Relaxed structures from a DFT study of these cases:
- an O vacancy near the interface of amorphous SiO2 on amorphous InGaZnO4
- an O vacancy with 2 N in place of 2 O beside it near the interface of amorphous SiO2 on amorphous InGaZnO4

They can include metastable forms and reference structures, such as a clean host or a free molecule. Learned potentials proposed many of the starting structures, and made any amorphous part.

A periodic cell (Ga20In20N2O147Si35Zn20, charge +1, net moment 1 μB), relaxed in HSE06:
244
Lattice="11 0 0 0 11 0 0 0 26.3236" pbc="T T T"
O 4.787 10.334 0.033
Si 9.328 10.091 0.066
O 7.642 9.988 0.218
O 9.803 0.565 0.294
O 6.747 1.915 0.399
Zn 8.89 2.154 0.49
O 4.679 3.777 0.549
Zn 0.493 5.838 0.534
O 1.598 7.529 0.511
Ga 6.292 0.183 0.735
O 2.195 2.532 0.709
O 2.165 10.468 0.826
In 5.434 5.807 0.907
O 9.588 6.087 0.934
O 6.682 7.464 1.108
O 10.05 9.098 1.151
In 8.671 7.63 1.807
Ga 0.961 8.774 1.882
O 9.116 3.288 2.032
Zn 3.033 3.906 1.968
In 1.957 1.05 2.189
O 1.113 4.791 2.153
O 6.06 10.831 2.505
O 4.349 5.445 2.675
Zn 4.64 9.432 2.735
Ga 10.731 3.669 2.773
O 2.771 8.504 2.833
O 0.011 7.551 3.072
O 0.762 10.29 3.136
O 6.004 2.868 3.193
O 0.466 2.061 3.251
Zn 7.875 2.593 3.273
O 3.163 2.547 3.425
O 3.54 10.976 3.391
O 8.184 8.62 3.546
Ga 5.581 4.54 3.802
O 7.059 5.627 3.824
Zn 3.703 7.029 3.752
Zn 7.518 10.398 3.796
Zn 0.841 5.966 3.864
O 8.556 1.008 4.131
In 5.07 1.243 4.059
Ga 2.264 9.873 4.137
O 5.176 8.278 4.31
O 10.352 4.603 4.378
In 10.627 0.695 4.579
Zn 6.904 7.442 4.642
In 9.953 8.246 4.728
O 2.442 6.204 4.959
Ga 2.536 2.213 5.145
In 8.44 4.997 5.338
O 6.333 10.98 5.305
O 1.659 0.601 5.432
O 4.814 4.64 5.466
O 7.291 3.289 5.625
O 8.563 7.017 5.734
O 2.538 9.088 5.711
O 10.002 10.036 5.652
O 4.187 1.804 5.926
O 0.238 7.165 6.042
Zn 5.235 9.41 5.995
O 1.812 3.634 6.068
O 10.089 1.928 6.245
Zn 10.879 3.728 6.166
In 7.93 1.339 6.279
Ga 3.145 4.968 6.26
Ga 1.97 7.557 6.51
Ga 5.681 3.624 6.807
O 6.224 8.077 7.105
O 9.585 4.865 7.19
In 2.054 10.555 7.277
O 3.206 6.474 7.42
Ga 10.092 6.676 7.411
O 4.199 10.2 7.481
O 6.177 1.944 7.577
Zn 9.908 10.025 7.567
Ga 4.588 1.008 7.69
O 3.911 3.958 7.757
O 6.546 4.953 7.849
O 7.91 10.647 7.946
Zn 5.275 6.577 8.006
O 9.348 8.217 8.113
Ga 7.577 8.759 8.1
Zn 10.507 1.804 8.237
O 1.67 8.639 8.19
O 0.31 0.036 8.37
O 2.847 1.328 8.443
O 8.607 2.274 8.41
Ga 2.554 3.152 8.646
O 0.445 6.221 8.704
Ga 7.864 3.977 8.773
O 0.695 3.313 8.865
Ga 7.146 1.139 9.211
In 2.294 7.039 9.45
O 5.318 0.488 9.505
Ga 10.763 4.796 9.586
O 4.513 7.584 9.556
In 4.615 9.585 9.638
O 8.88 5.173 9.802
O 7.317 8.312 9.914
Zn 0.844 9.613 9.909
O 6.855 3.005 10.05
O 3.323 3.117 10.436
O 2.734 10.101 10.479
Ga 7.837 6.564 10.615
O 7.717 0.441 10.847
In 2.926 1.107 10.807
O 3.258 5.782 10.78
Zn 5.242 3.695 10.85
O 10.422 10.399 10.962
O 6.262 5.733 11.074
O 1.326 8.048 11.15
In 8.533 9.561 11.193
O 0.433 4.967 11.294
Ga 4.732 6.712 11.42
O 9.686 2.426 11.554
Zn 2.271 4.347 11.579
O 9.005 7.385 11.771
In 7.683 2.223 11.943
Ga 10.656 0.901 12.026
O 4.71 8.499 12.084
O 1.353 1.664 12.157
O 3.917 0.425 12.448
In 0.151 6.929 12.443
N 5.738 2.668 12.564
Zn 10.421 3.856 12.592
In 2.695 9.073 12.686
O 7.564 9.497 13.066
O 4.389 5.688 13.213
Si 4.926 1.31 13.322
O 9.9 0.041 13.535
O 2.088 7.032 13.538
O 2.204 4.333 13.553
N 10.085 5.464 13.637
Ga 5.719 9.187 13.577
Zn 8.476 7.86 13.699
O 10.36 8.399 13.802
O 1.344 10.166 13.791
O 5.941 0.187 13.903
Si 2.938 5.747 13.99
In 5.318 3.986 14.144
Zn 7.887 0.143 14.179
O 8.224 2.084 14.151
In 1.899 2.238 14.191
O 10.822 2.741 14.191
Si 10.835 9.875 14.241
O 4.053 2.208 14.405
O 6.524 7.597 14.358
O 4.065 9.226 14.544
Si 9.479 2.547 15.083
Si 9.678 5.415 15.311
O 6.402 5.059 15.378
O 8.537 6.577 15.462
O 3.339 5.653 15.566
Si 6.865 6.56 15.554
O 9.088 3.984 15.734
O 10.398 10.011 15.817
Si 4.013 9.624 16.12
O 1.794 1.944 16.164
O 0.001 5.717 16.162
O 9.764 1.529 16.299
O 5.396 10.407 16.412
O 7.899 10.801 16.439
O 2.748 10.51 16.541
Si 9.524 0.001 16.733
O 4.357 3.703 16.936
O 6.477 7.171 16.984
Si 3.498 5.074 17.071
O 4.088 8.327 17.068
Si 2.366 0.934 17.24
Si 6.5 0.157 17.268
O 6.197 1.752 17.288
O 2.013 4.845 17.662
Si 0.532 5.503 17.669
Si 4.889 2.514 17.91
Si 5.152 7.422 17.873
O 3.7 1.444 18.034
O 4.346 6.031 18.061
O 0.591 6.991 18.296
O 9.836 10.742 18.279
O 1.268 0.703 18.4
O 10.512 4.569 18.5
O 6.55 10.592 18.776
Si 10.862 0.652 19.16
O 5.734 8.106 19.227
O 10.095 2.066 19.289
O 5.321 3.14 19.335
O 2.617 8.137 19.588
Si 1.191 7.387 19.729
Si 10.32 3.579 19.764
Si 5.891 9.603 19.876
O 4.367 9.984 20.281
O 3.123 3.947 20.48
O 0.201 8.386 20.518
O 0.115 0.015 20.608
Si 4.714 3.846 20.649
O 1.423 6.033 20.557
O 0.648 3.549 20.662
O 9.087 4.094 20.69
O 5.235 5.37 20.828
Si 3.349 8.865 20.84
Si 1.785 4.57 21.104
O 6.729 9.714 21.237
Si 0.611 9.7 21.387
O 4.076 7.696 21.712
O 2.205 9.639 21.675
O 5.055 2.986 21.966
Si 5.005 6.415 22.041
Si 8.842 3.944 22.28
O 6.477 6.931 22.4
O 7.602 2.969 22.556
O 1.901 4.729 22.698
Si 6.802 10.335 22.75
O 6.118 0.797 22.848
O 8.901 7.99 22.799
O 10.9 9.685 22.814
Si 6.155 2.393 22.982
O 10.213 3.445 22.964
O 8.527 5.378 23.014
O 8.394 10.564 23.015
Si 7.848 6.851 23.202
O 4.353 5.573 23.285
Si 9.443 9.405 23.397
O 6.163 9.352 23.834
Si 2.919 5.08 23.887
O 5.791 2.858 24.496
Si 10.61 3.472 24.536
O 2.388 6.371 24.724
O 0.766 2.38 24.807
O 2.992 3.719 24.775
O 7.585 6.908 24.807
O 9.608 9.334 24.989
O 3.007 0.943 25.114
O 10.933 4.954 25.142
O 2.868 9.114 25.073
O 9.161 3.209 25.253
Si 2.271 2.391 25.417
In 8.73 5.275 25.615
In 6.223 8.459 25.628
Si 2.793 7.604 25.699
Si 3.188 10.504 25.888
Si 5.971 3.223 26.063
O 4.343 7.295 26.17
O 6.898 4.56 26.274

A periodic cell (Ga20In20N2O147Si35Zn20, charge +1, net moment 1 μB), relaxed in HSE06:
244
Lattice="11 0 0 0 11 0 0 0 26.3236" pbc="T T T"
O 4.788 10.346 0.022
Si 9.336 10.093 0.06
O 7.647 9.996 0.196
O 9.812 0.565 0.309
O 6.748 1.924 0.434
Zn 8.9 2.156 0.481
Zn 0.488 5.838 0.529
O 1.593 7.533 0.519
O 4.672 3.788 0.575
Ga 6.295 0.183 0.733
O 2.181 2.532 0.703
O 2.173 10.469 0.83
In 5.428 5.826 0.927
O 9.585 6.093 0.937
O 6.679 7.483 1.108
O 10.044 9.095 1.15
In 8.667 7.632 1.816
Ga 0.957 8.769 1.89
O 9.128 3.29 2.024
Zn 3.037 3.902 1.961
In 1.958 1.048 2.186
O 1.118 4.794 2.152
O 6.062 10.82 2.502
O 4.352 5.451 2.695
Zn 4.641 9.425 2.743
Ga 10.738 3.668 2.775
O 2.767 8.499 2.848
O 0.008 7.55 3.084
O 0.758 10.284 3.139
Zn 7.877 2.579 3.239
O 6.01 2.867 3.207
O 0.471 2.059 3.255
O 3.171 2.537 3.413
O 3.543 10.969 3.398
O 8.183 8.607 3.563
Ga 5.582 4.538 3.816
O 7.06 5.625 3.848
Zn 3.703 7.028 3.769
Zn 7.521 10.389 3.795
Zn 0.848 5.964 3.86
O 8.551 1.006 4.119
In 5.075 1.235 4.062
Ga 2.261 9.873 4.145
O 5.177 8.275 4.32
O 10.354 4.605 4.377
In 10.618 0.689 4.574
Zn 6.906 7.436 4.676
In 9.957 8.25 4.74
O 2.436 6.209 4.976
Ga 2.536 2.201 5.13
In 8.443 4.979 5.349
O 6.339 10.972 5.306
O 1.652 0.592 5.42
O 4.807 4.628 5.476
O 7.279 3.282 5.655
O 2.531 9.091 5.728
O 9.977 10.043 5.666
O 8.585 7.001 5.752
O 4.179 1.782 5.926
O 1.81 3.626 6.037
Zn 5.242 9.407 6
O 0.249 7.206 6.077
O 10.081 1.926 6.234
Zn 10.885 3.72 6.162
In 7.924 1.33 6.279
Ga 3.136 4.95 6.263
Ga 1.987 7.555 6.528
Ga 5.666 3.602 6.819
O 6.225 8.046 7.088
O 9.607 4.858 7.19
In 2.045 10.56 7.269
O 3.201 6.454 7.434
Ga 10.084 6.675 7.408
O 4.211 10.181 7.496
O 6.159 1.911 7.587
Zn 9.897 10.017 7.591
Ga 4.572 0.993 7.708
O 3.891 3.927 7.754
O 6.531 4.933 7.863
Zn 5.28 6.558 8.019
O 7.884 10.623 7.957
O 9.34 8.208 8.129
Ga 7.567 8.736 8.096
Zn 10.498 1.79 8.22
O 1.743 8.661 8.263
O 0.311 0.028 8.365
O 2.834 1.285 8.445
O 8.592 2.246 8.4
Ga 2.545 3.106 8.651
O 0.439 6.226 8.717
O 0.686 3.304 8.824
Ga 7.839 3.939 8.786
Ga 7.124 1.11 9.215
In 2.309 6.984 9.459
O 5.281 0.471 9.561
Ga 10.753 4.774 9.556
O 4.508 7.556 9.568
In 4.585 9.557 9.633
O 8.872 5.142 9.787
O 7.293 8.269 9.904
Zn 0.9 9.592 9.942
O 6.809 2.969 10.028
O 3.318 3.085 10.419
Ga 7.832 6.527 10.598
O 2.814 10.108 10.696
O 7.719 0.413 10.845
O 3.276 5.733 10.796
In 2.936 1.113 10.908
Zn 5.222 3.725 10.86
O 10.382 10.332 10.876
O 6.262 5.704 11.068
O 1.35 8.004 11.164
In 8.505 9.512 11.173
O 0.43 4.927 11.271
O 9.581 2.432 11.503
Ga 4.737 6.67 11.453
Zn 2.263 4.298 11.572
O 8.994 7.34 11.761
Ga 10.535 0.876 11.885
In 7.602 2.204 11.936
O 1.186 1.682 11.957
O 4.696 8.452 12.107
In 0.129 6.865 12.406
N 5.712 2.77 12.568
Zn 10.402 3.802 12.555
In 2.649 8.905 12.765
O 3.516 1.07 12.922
O 7.575 9.44 13.066
O 4.437 5.696 13.248
O 9.874 0.01 13.44
Si 4.971 1.493 13.523
O 2.32 4.192 13.531
O 2.07 6.896 13.539
O 5.883 0.148 13.581
N 10.084 5.419 13.616
Ga 5.721 9.144 13.555
Zn 8.504 7.827 13.701
O 10.391 8.377 13.745
O 1.339 10.167 13.755
In 1.891 2.053 14.014
Si 2.974 5.638 13.998
Zn 7.836 0.112 14.122
O 10.819 2.687 14.135
O 8.2 2.033 14.155
In 5.496 4.068 14.232
Si 10.817 9.871 14.172
O 6.552 7.616 14.427
O 4.066 9.212 14.532
O 4.655 2.283 14.886
Si 9.485 2.515 15.045
Si 9.706 5.389 15.299
O 8.607 6.596 15.475
O 6.451 5.137 15.553
O 3.346 5.597 15.579
Si 6.941 6.629 15.649
O 9.093 3.958 15.687
O 10.366 9.999 15.743
O 1.937 1.957 15.998
O 0.034 5.669 16.148
Si 4.056 9.678 16.096
O 9.803 1.517 16.269
O 5.415 10.543 16.268
O 7.902 10.813 16.413
O 2.755 10.509 16.509
Si 9.529 10.992 16.692
Si 2.412 0.973 17.148
O 4.397 3.76 17.096
Si 3.518 5.098 17.113
O 6.584 7.27 17.074
O 4.216 8.441 17.104
Si 6.505 0.183 17.243
O 6.265 1.774 17.386
O 2.031 4.881 17.709
Si 0.538 5.5 17.672
Si 5.215 7.473 17.914
O 3.728 1.431 17.995
Si 4.921 2.51 17.96
O 4.358 6.117 18.046
O 9.87 10.734 18.232
O 1.247 0.824 18.257
O 0.558 6.996 18.285
O 10.512 4.563 18.493
O 6.501 10.52 18.71
Si 10.89 0.68 19.086
O 10.082 2.064 19.277
O 5.742 8.082 19.322
O 5.318 3.051 19.435
O 2.592 8.139 19.579
Si 1.162 7.393 19.719
Si 10.309 3.576 19.758
Si 5.877 9.608 19.891
O 4.35 9.978 20.293
O 0.216 0.03 20.515
O 3.108 3.967 20.484
O 0.175 8.398 20.504
O 1.386 6.04 20.554
O 0.632 3.553 20.666
Si 4.693 3.826 20.693
O 9.07 4.088 20.678
O 5.242 5.345 20.848
Si 3.334 8.849 20.838
Si 1.766 4.582 21.104
O 6.728 9.789 21.237
Si 0.611 9.717 21.35
O 4.056 7.675 21.704
O 2.192 9.609 21.688
O 4.986 3.002 22.046
Si 5.003 6.409 22.041
Si 8.818 3.958 22.269
O 6.469 6.949 22.396
O 7.559 3.007 22.554
O 1.891 4.745 22.7
O 8.888 8.023 22.8
O 10.859 9.762 22.756
Si 6.78 10.364 22.767
O 6.093 0.822 22.891
Si 6.128 2.418 23.017
O 10.185 3.448 22.958
O 8.528 5.403 22.991
O 8.366 10.595 23.056
Si 7.843 6.871 23.192
O 4.351 5.584 23.299
Si 9.434 9.44 23.389
O 6.136 9.355 23.825
Si 2.913 5.086 23.888
O 5.798 2.878 24.539
Si 10.592 3.481 24.527
O 2.381 6.372 24.736
O 0.751 2.391 24.799
O 2.983 3.723 24.776
O 7.58 6.915 24.8
O 9.645 9.357 24.978
O 2.992 0.945 25.109
O 10.915 4.962 25.136
O 2.863 9.117 25.076
O 9.143 3.219 25.249
Si 2.256 2.395 25.411
In 8.719 5.286 25.618
In 6.216 8.465 25.619
Si 2.787 7.608 25.705
Si 3.186 10.509 25.885
Si 5.973 3.235 26.103
O 4.337 7.303 26.179
O 6.899 4.572 26.32

A periodic cell (Ga20In20N2O147Si35Zn20), relaxed in HSE06:
244
Lattice="11 0 0 0 11 0 0 0 26.3236" pbc="T T T"
O 6.867 4.571 0.014
Si 9.315 10.073 0.087
O 7.625 9.972 0.17
O 9.764 0.544 0.396
O 6.707 1.906 0.401
Zn 8.837 2.142 0.543
O 4.636 3.779 0.55
O 1.535 7.519 0.526
Zn 0.424 5.815 0.565
Ga 6.275 0.164 0.711
O 2.158 2.525 0.694
O 2.222 10.496 0.813
In 5.367 5.819 0.92
O 9.519 6.05 0.981
O 6.637 7.463 1.097
O 9.978 9.038 1.176
In 8.596 7.591 1.872
Zn 2.988 3.87 1.964
Ga 0.898 8.69 1.958
O 9.025 3.188 2.149
In 1.927 1.017 2.183
O 1.027 4.731 2.175
O 6.009 10.766 2.465
O 4.276 5.417 2.676
Zn 4.556 9.382 2.737
Ga 10.652 3.604 2.827
O 2.659 8.456 2.884
O 10.938 7.458 3.114
O 0.747 10.273 3.087
O 5.96 2.83 3.165
O 0.441 2.017 3.293
O 3.127 2.499 3.417
O 3.495 10.916 3.409
Zn 7.825 2.484 3.452
O 8.128 8.509 3.666
Ga 5.507 4.494 3.788
Zn 3.612 6.988 3.799
Zn 7.386 10.27 3.819
O 6.969 5.601 3.932
Zn 0.785 5.862 3.878
In 5.019 1.202 4.026
O 8.526 0.811 4.194
Ga 2.189 9.86 4.209
O 5.096 8.22 4.261
O 10.27 4.526 4.446
In 10.606 0.59 4.554
In 9.904 8.08 4.807
Zn 6.791 7.383 4.859
O 2.334 6.162 4.996
Ga 2.525 2.165 5.154
O 6.181 10.901 5.272
O 1.704 0.524 5.423
O 4.713 4.569 5.439
In 8.314 4.903 5.405
O 7.245 3.096 5.564
O 10.546 9.804 5.608
O 2.592 8.996 5.753
O 4.212 1.836 5.932
O 8.553 6.916 5.875
Zn 5.038 9.338 5.97
O 1.739 3.562 6.054
Zn 10.798 3.546 6.179
In 7.855 1.171 6.336
O 10.059 1.728 6.298
Ga 3.06 4.908 6.272
O 0.13 7.074 6.254
Ga 1.878 7.514 6.602
Ga 5.56 3.483 6.755
O 6.123 7.905 6.9
O 9.443 4.633 7.229
O 8.149 10.237 7.332
In 2.057 10.461 7.309
O 3.133 6.392 7.447
Zn 10.013 10.137 7.393
O 6.121 1.808 7.627
Ga 9.969 6.443 7.556
O 4.251 10.14 7.594
Ga 4.498 0.955 7.729
O 3.85 3.882 7.749
O 6.548 4.851 7.656
Zn 5.224 6.482 7.995
Ga 7.433 8.649 7.961
O 2.757 1.249 8.333
Zn 10.42 1.705 8.349
O 1.646 8.587 8.269
O 8.489 2.126 8.421
O 0.329 10.964 8.409
Ga 2.495 3.039 8.641
Ga 7.938 3.962 8.619
O 8.684 7.377 8.571
O 0.424 6.087 8.777
O 0.644 3.2 8.866
Ga 6.842 1.442 9.426
In 2.346 6.946 9.498
O 4.464 7.572 9.511
O 5.071 0.679 9.715
Ga 10.834 4.642 9.731
O 6.902 9.136 9.67
In 4.813 9.576 9.811
O 8.989 4.92 9.861
O 6.748 3.239 9.977
Zn 0.894 9.624 10.054
Ga 8.154 6.575 10.27
O 3.272 3.051 10.373
O 3.539 5.609 10.746
Zn 5.101 3.868 10.832
O 6.505 6.02 10.825
O 2.872 10.093 10.758
O 10.356 10.539 10.83
O 7.669 0.697 10.889
In 3.087 1.095 10.975
O 1.402 7.986 11.143
In 8.431 9.735 11.055
O 0.56 4.978 11.38
Ga 4.917 6.754 11.351
O 9.069 7.674 11.375
O 9.69 2.646 11.511
Zn 2.356 4.298 11.592
Ga 10.59 1.048 11.888
In 7.705 2.534 11.942
O 1.292 1.711 11.967
O 4.822 8.539 12.038
N 5.763 2.956 12.536
In 0.191 6.927 12.486
Zn 10.311 4.099 12.699
In 2.744 8.959 12.747
O 3.619 1.242 12.994
O 7.655 9.491 12.986
O 4.593 5.837 13.208
O 9.955 0.156 13.428
Zn 8.565 7.625 13.398
O 5.972 0.255 13.533
Si 5.107 1.633 13.54
O 2.502 4.269 13.528
N 9.746 5.77 13.541
O 2.189 6.968 13.506
Ga 5.863 9.184 13.529
O 10.379 8.501 13.644
O 1.396 10.194 13.716
Zn 7.931 0.206 13.962
In 1.915 2.177 13.99
Si 3.131 5.731 13.957
O 8.258 2.147 14.107
O 10.866 2.824 14.108
Si 10.855 9.953 14.116
In 5.663 4.216 14.257
O 6.747 7.648 14.365
O 4.191 9.257 14.493
O 4.927 2.398 14.934
Si 9.532 2.637 15.021
Si 9.696 5.566 15.231
O 3.475 5.691 15.543
O 9.139 4.084 15.621
O 6.499 5.297 15.643
Si 7.066 6.776 15.708
O 10.425 10.093 15.695
O 8.691 6.707 15.834
O 2.032 2.124 15.975
O 0.105 5.711 16.043
Si 4.105 9.776 16.045
O 9.837 1.609 16.228
O 5.472 10.609 16.261
O 2.81 10.659 16.366
O 7.954 10.883 16.431
Si 9.577 0.074 16.643
O 6.522 7.531 17.017
Si 2.478 1.086 17.088
O 4.458 3.848 17.114
Si 3.577 5.181 17.079
O 4.133 8.579 17.116
Si 6.562 0.248 17.24
O 6.335 1.841 17.406
O 2.076 4.96 17.638
Si 0.572 5.562 17.573
Si 4.982 2.579 17.944
Si 5.173 7.611 17.883
O 3.791 1.497 17.961
O 4.377 6.223 18.022
O 1.315 0.906 18.198
O 0.599 7.049 18.229
O 9.947 10.804 18.179
O 10.567 4.63 18.448
O 6.502 10.595 18.72
Si 10.96 0.748 19.03
O 10.143 2.126 19.234
O 5.695 8.168 19.32
O 5.352 3.098 19.44
O 2.61 8.208 19.566
Si 10.342 3.644 19.708
Si 1.181 7.449 19.667
Si 5.872 9.685 19.893
O 4.352 10.052 20.343
O 0.285 0.086 20.459
O 3.116 4.015 20.453
O 1.413 6.108 20.525
O 0.18 8.449 20.451
O 9.092 4.121 20.646
O 0.636 3.625 20.658
Si 4.697 3.865 20.682
Si 3.34 8.897 20.843
O 5.243 5.382 20.863
Si 1.78 4.648 21.071
O 6.742 9.835 21.235
Si 0.612 9.763 21.308
O 4.051 7.712 21.708
O 2.181 9.629 21.698
O 4.964 3.03 22.037
Si 4.998 6.45 22.049
Si 8.816 3.985 22.233
O 6.467 6.986 22.399
O 7.542 3.045 22.508
O 1.902 4.799 22.67
O 10.825 9.822 22.696
O 8.892 8.054 22.825
Si 6.768 10.389 22.772
O 6.086 0.852 22.892
Si 6.118 2.45 22.996
O 10.147 3.452 22.974
O 8.527 5.43 22.957
O 8.347 10.622 23.099
Si 7.846 6.893 23.188
O 4.346 5.629 23.315
Si 9.438 9.479 23.397
O 6.114 9.366 23.81
Si 2.902 5.113 23.881
O 5.799 2.921 24.515
Si 10.552 3.477 24.545
O 2.347 6.38 24.74
O 0.726 2.4 24.8
O 2.952 3.739 24.757
O 7.571 6.916 24.797
O 9.696 9.406 24.983
O 2.98 0.963 25.071
O 10.866 4.967 25.147
O 2.818 9.119 25.067
O 9.123 3.2 25.3
Si 2.238 2.404 25.399
In 8.679 5.283 25.628
In 6.182 8.465 25.608
Si 2.735 7.618 25.714
Si 3.184 10.524 25.847
Si 5.947 3.233 26.092
O 4.285 7.318 26.199
O 4.794 10.341 26.262

A periodic cell (Ga20In20N2O147Si35Zn20), relaxed in HSE06:
244
Lattice="11 0 0 0 11 0 0 0 26.3236" pbc="T T T"
O 6.88 4.56 0.008
O 4.771 10.338 0.017
Si 9.319 10.08 0.056
O 7.628 9.978 0.176
O 9.776 0.557 0.306
O 6.722 1.907 0.422
Zn 8.866 2.149 0.523
Zn 0.465 5.822 0.546
O 1.575 7.517 0.529
O 4.649 3.779 0.567
Ga 6.281 0.166 0.733
O 2.17 2.522 0.709
O 2.162 10.467 0.839
In 5.405 5.813 0.936
O 9.563 6.08 0.95
O 6.672 7.46 1.099
O 10.02 9.082 1.151
In 8.652 7.617 1.842
Ga 0.95 8.746 1.92
Zn 3.013 3.888 1.981
O 9.083 3.268 2.07
In 1.949 1.037 2.204
O 1.088 4.769 2.157
O 6.057 10.794 2.497
O 4.327 5.432 2.696
Ga 10.708 3.642 2.793
Zn 4.631 9.407 2.759
O 2.743 8.487 2.86
O 10.98 7.526 3.088
O 0.439 2.026 3.249
O 5.983 2.85 3.191
O 0.75 10.262 3.158
Zn 7.859 2.572 3.344
O 3.144 2.518 3.428
O 3.541 10.952 3.406
O 8.16 8.578 3.59
Ga 5.561 4.518 3.819
Zn 3.677 7.013 3.786
Zn 7.503 10.361 3.806
O 7.028 5.617 3.885
Zn 0.82 5.938 3.878
O 8.551 0.96 4.144
In 5.073 1.219 4.078
Ga 2.255 9.872 4.176
O 5.154 8.25 4.313
O 10.334 4.587 4.387
In 10.623 0.662 4.603
Zn 6.881 7.423 4.762
In 9.943 8.224 4.758
O 2.411 6.18 4.975
Ga 2.551 2.177 5.165
O 6.314 10.939 5.303
O 1.676 0.557 5.434
In 8.412 4.953 5.376
O 4.777 4.59 5.472
O 7.273 3.217 5.61
O 2.564 9.059 5.74
O 9.99 10.009 5.69
O 8.592 6.972 5.77
O 4.201 1.78 5.953
O 1.798 3.601 6.044
Zn 5.179 9.386 6
O 0.235 7.189 6.097
O 10.085 1.909 6.241
Zn 10.876 3.704 6.175
In 7.932 1.281 6.304
Ga 3.116 4.935 6.274
Ga 1.965 7.546 6.56
Ga 5.626 3.548 6.812
O 6.25 8.01 7.009
O 9.588 4.832 7.184
In 2.103 10.524 7.314
O 3.196 6.442 7.428
Ga 10.071 6.648 7.438
O 4.244 10.142 7.538
O 6.165 1.888 7.609
Zn 9.951 9.961 7.623
Ga 4.608 0.927 7.778
O 3.877 3.916 7.763
O 6.533 4.909 7.795
O 7.918 10.649 7.92
Zn 5.272 6.554 7.997
Ga 7.538 8.782 8.05
Zn 10.513 1.777 8.232
O 9.292 8.179 8.156
O 0.346 0.028 8.337
O 1.696 8.637 8.27
O 8.607 2.259 8.408
O 2.872 1.262 8.483
Ga 2.553 3.08 8.682
O 0.448 6.191 8.714
Ga 7.848 3.961 8.764
O 0.694 3.293 8.856
Ga 7.156 1.15 9.244
In 2.316 6.983 9.482
O 5.34 0.441 9.611
Ga 10.755 4.767 9.608
O 4.488 7.516 9.553
O 8.869 5.185 9.74
O 7.138 8.444 9.86
In 4.824 9.478 9.882
O 6.815 3 10.019
Zn 0.944 9.602 10.003
O 3.345 3.065 10.433
Ga 7.838 6.622 10.509
O 3.277 5.698 10.812
O 2.913 10.079 10.761
O 10.434 10.466 10.823
O 7.786 0.477 10.867
Zn 5.218 3.704 10.871
In 3.006 1.087 10.95
O 6.314 5.753 11.016
O 1.375 8.004 11.18
In 8.58 9.573 11.17
O 0.426 4.947 11.314
O 9.613 2.578 11.509
Ga 4.753 6.625 11.451
O 9.086 7.511 11.468
Zn 2.232 4.255 11.575
Ga 10.56 1.008 11.853
O 1.248 1.721 11.931
In 7.647 2.281 11.948
O 4.785 8.447 12.064
In 0.153 6.856 12.459
N 5.75 2.81 12.584
Zn 10.227 4.037 12.668
In 2.687 8.914 12.767
O 3.559 1.143 12.979
O 7.647 9.375 13.054
O 4.499 5.707 13.245
O 9.91 0.079 13.38
O 5.926 0.138 13.534
O 2.373 4.205 13.527
O 2.131 6.91 13.534
Zn 8.577 7.534 13.536
Si 5.042 1.51 13.554
N 9.736 5.696 13.574
O 10.38 8.449 13.642
Ga 5.828 9.081 13.555
O 1.368 10.192 13.73
Zn 7.886 0.088 14.037
In 1.863 2.107 13.987
Si 3.03 5.643 13.986
O 8.207 2.025 14.146
O 10.806 2.735 14.085
Si 10.827 9.913 14.104
In 5.612 4.091 14.273
O 6.681 7.534 14.391
O 4.146 9.173 14.51
O 4.836 2.278 14.947
Si 9.491 2.548 15.021
Si 9.667 5.468 15.25
O 9.097 3.991 15.629
O 3.383 5.602 15.569
O 6.443 5.18 15.658
Si 7.006 6.658 15.729
O 10.375 10.04 15.679
O 8.639 6.608 15.836
O 1.987 2.047 15.973
O 0.066 5.63 16.073
Si 4.07 9.698 16.06
O 9.82 1.544 16.244
O 5.441 10.529 16.267
O 2.778 10.584 16.382
O 7.92 10.823 16.43
Si 9.546 0.013 16.651
O 6.482 7.412 17.044
Si 2.441 1.017 17.089
O 4.414 3.776 17.121
Si 3.519 5.102 17.102
O 4.107 8.504 17.133
Si 6.524 0.181 17.245
O 6.292 1.772 17.411
Si 0.531 5.49 17.601
O 2.028 4.872 17.682
Si 5.132 7.527 17.905
O 3.75 1.428 17.969
Si 4.941 2.51 17.955
O 4.319 6.148 18.042
O 1.276 0.837 18.197
O 0.565 6.982 18.244
O 9.912 10.735 18.186
O 10.516 4.568 18.469
O 6.481 10.522 18.721
Si 10.927 0.683 19.035
O 10.112 2.061 19.246
O 5.664 8.1 19.333
O 5.315 3.036 19.447
O 2.578 8.146 19.57
Si 10.314 3.577 19.726
Si 1.149 7.388 19.679
Si 5.839 9.622 19.897
O 4.317 9.998 20.326
O 0.258 0.027 20.462
O 3.097 3.969 20.479
O 1.379 6.051 20.542
O 0.152 8.393 20.461
O 0.62 3.564 20.662
Si 4.68 3.819 20.691
O 9.065 4.058 20.658
Si 3.312 8.842 20.84
O 5.232 5.337 20.852
Si 1.754 4.593 21.09
O 6.698 9.788 21.243
Si 0.59 9.708 21.313
O 4.032 7.664 21.704
O 2.159 9.575 21.699
O 4.963 2.998 22.049
Si 4.985 6.404 22.041
Si 8.806 3.942 22.248
O 6.45 6.948 22.397
O 7.541 2.997 22.54
O 1.879 4.755 22.689
O 10.81 9.779 22.703
O 8.87 8.017 22.799
Si 6.744 10.356 22.774
O 6.065 0.817 22.901
Si 6.109 2.415 23.015
O 10.158 3.431 22.968
O 8.514 5.394 22.952
O 8.327 10.586 23.074
Si 7.831 6.855 23.181
O 4.335 5.581 23.302
Si 9.411 9.439 23.381
O 6.096 9.344 23.827
Si 2.895 5.082 23.886
O 5.787 2.886 24.534
Si 10.565 3.469 24.538
O 2.363 6.364 24.74
O 0.729 2.385 24.809
O 2.958 3.715 24.769
O 7.571 6.892 24.79
O 9.652 9.359 24.967
O 2.97 0.937 25.109
O 10.889 4.955 25.139
O 2.838 9.108 25.087
O 9.124 3.205 25.275
Si 2.237 2.388 25.417
In 8.698 5.275 25.634
In 6.202 8.447 25.619
Si 2.767 7.598 25.714
Si 3.169 10.503 25.892
Si 5.953 3.225 26.104
O 4.318 7.293 26.185
